Relaxed crystal structures

Pb2P3O10 (Cm), relaxed in r2SCAN+rVV10:
{"group": "Cm", "cell": {"a": 5.492, "b": 14.736, "c": 4.863, "beta": 98.03}, "sites": [["Pb", "4b", 0, 0.1468, 0], ["P", "2a", 0.4507, 0, 0.7612], ["P", "4b", 0.0759, 0.3402, 0.4637], ["O", "2a", 0.2591, 0, 0.9562], ["O", "2a", 0.7175, 0, 0.8769], ["O", "4b", 0.1536, 0.2815, 0.721], ["O", "4b", 0.2961, 0.3896, 0.3826], ["O", "4b", 0.387, 0.0846, 0.5598], ["O", "4b", 0.4112, 0.2077, 0.2305]]}

PbPt2O4 (P-1), relaxed in r2SCAN+rVV10:
{"group": "P-1", "cell": {"a": 6.115, "b": 6.621, "c": 5.557, "alpha": 97.12, "beta": 108.95, "gamma": 115.32}, "sites": [["Pt", "1a", 0, 0, 0], ["Pt", "1b", 0, 0, 0.5], ["Pt", "1d", 0.5, 0, 0], ["Pt", "1e", 0.5, 0.5, 0], ["Pb", "2i", 0.2494, 0.6367, 0.3579], ["O", "2i", 0.3943, 0.2247, 0.1363], ["O", "2i", 0.1394, 0.7737, 0.9792], ["O", "2i", 0.3441, 0.0039, 0.6252], ["O", "2i", 0.1639, 0.3451, 0.6637]]}

PbRe2O6 (R-3m), relaxed in r2SCAN+rVV10:
{"group": "R-3m", "cell": {"a": 10.404, "c": 11.101}, "sites": [["Pb", "3a", 0, 0, 0], ["Pb", "6c", 0, 0, 0.3286], ["Re", "18g", 0.3495, 0, 0.5], ["O", "18f", 0.2925, 0, 0], ["O", "18h", 0.8475, 0.1525, 0.5241], ["O", "18h", 0.9047, 0.0953, 0.189]]}

W3O6(P2O7) (P-62m), relaxed in r2SCAN+rVV10:
{"group": "P-62m", "cell": {"a": 8.797, "c": 7.521}, "sites": [["W", "6i", 0.238, 0, 0.2498], ["P", "4h", "1/3", "2/3", 0.2095], ["O", "2c", "1/3", "2/3", 0], ["O", "3f", 0.268, 0, 0], ["O", "3g", 0.229, 0, 0.5], ["O", "6i", 0.8296, 0, 0.2347], ["O", "12l", 0.4927, 0.1842, 0.2713]]}

W3O6(P2O7) (Amm2), relaxed in r2SCAN+rVV10:
{"group": "Amm2", "cell": {"a": 7.481, "b": 15.081, "c": 8.782}, "sites": [["W", "4c", 0.2499, 0, 0], ["W", "8f", 0.2504, 0.1202, 0.3558], ["P", "8f", 0.2024, 0.1602, 0.7322], ["O", "2a", 0, 0, 0.9605], ["O", "2b", 0.5, 0, 0.0196], ["O", "4c", 0.2764, 0, 0.4031], ["O", "4d", 0, 0.1145, 0.3861], ["O", "4d", 0, 0.1314, 0.7133], ["O", "4e", 0.5, 0.1353, 0.3359], ["O", "8f", 0.2102, 0.2482, 0.2998], ["O", "8f", 0.2271, 0.0868, 0.1504], ["O", "8f", 0.284, 0.157, 0.5748], ["O", "8f", 0.2862, 0.0923, 0.8363]]}

W3O6(P2O7) (Pnma), relaxed in r2SCAN+rVV10:
{"group": "Pnma", "cell": {"a": 11.963, "b": 5.332, "c": 15.341}, "sites": [["W", "4c", 0.0843, 0.25, 0.137], ["W", "4c", 0.1297, 0.25, 0.897], ["W", "4c", 0.2032, 0.25, 0.6603], ["P", "4c", 0.2037, 0.25, 0.4352], ["P", "4c", 0.48, 0.25, 0.1472], ["O", "4c", 0.0376, 0.25, 0.2651], ["O", "4c", 0.072, 0.25, 0.4279], ["O", "4c", 0.1278, 0.25, 0.0193], ["O", "4c", 0.1544, 0.25, 0.771], ["O", "4c", 0.2292, 0.25, 0.5314], ["O", "8d", 0.0246, 0.0005, 0.8867], ["O", "8d", 0.0858, 0.5128, 0.6301], ["O", "8d", 0.1929, 0.5011, 0.1685], ["O", "8d", 0.2454, 0.0117, 0.3924]]}

W3O6(P2O7) (P-62m), relaxed in PBEsol:
{"group": "P-62m", "cell": {"a": 8.831, "c": 7.557}, "sites": [["W", "6i", 0.2379, 0, 0.2501], ["P", "4h", "1/3", "2/3", 0.2088], ["O", "2c", "1/3", "2/3", 0], ["O", "3f", 0.2637, 0, 0], ["O", "3g", 0.2329, 0, 0.5], ["O", "6i", 0.8316, 0, 0.2383], ["O", "12l", 0.4913, 0.1852, 0.2699]]}

W3O6(P2O7) (P21/c), relaxed in r2SCAN+rVV10:
{"group": "P2_1/n", "cell": {"a": 5.272, "b": 6.573, "c": 14.314, "beta": 90.88}, "sites": [["W", "2a", 0, 0, 0], ["W", "4e", 0.504, 0.3287, 0.103], ["P", "4e", 0.0206, 0.6334, 0.1733], ["O", "2d", 0.5, 0.5, 0], ["O", "4e", 0.2243, 0.1852, 0.0631], ["O", "4e", 0.7199, 0.1437, 0.0499], ["O", "4e", 0.0049, 0.8241, 0.1116], ["O", "4e", 0.8115, 0.4849, 0.1467], ["O", "4e", 0.2826, 0.5371, 0.166], ["O", "4e", 0.5182, 0.194, 0.2249]]}

W3O6(P2O7) (P-1), relaxed in r2SCAN+rVV10:
{"group": "P-1", "cell": {"a": 5.267, "b": 6.561, "c": 7.666, "alpha": 94.91, "beta": 70.74, "gamma": 90.34}, "sites": [["W", "1a", 0, 0, 0], ["W", "2i", 0.4023, 0.349, 0.2053], ["P", "2i", 0.849, 0.6703, 0.346], ["O", "1e", 0.5, 0.5, 0], ["O", "2i", 0.1638, 0.1955, 0.1256], ["O", "2i", 0.6711, 0.1546, 0.1023], ["O", "2i", 0.8918, 0.8455, 0.2201], ["O", "2i", 0.6598, 0.5154, 0.2993], ["O", "2i", 0.1202, 0.5714, 0.3245], ["O", "2i", 0.2793, 0.2374, 0.4525]]}
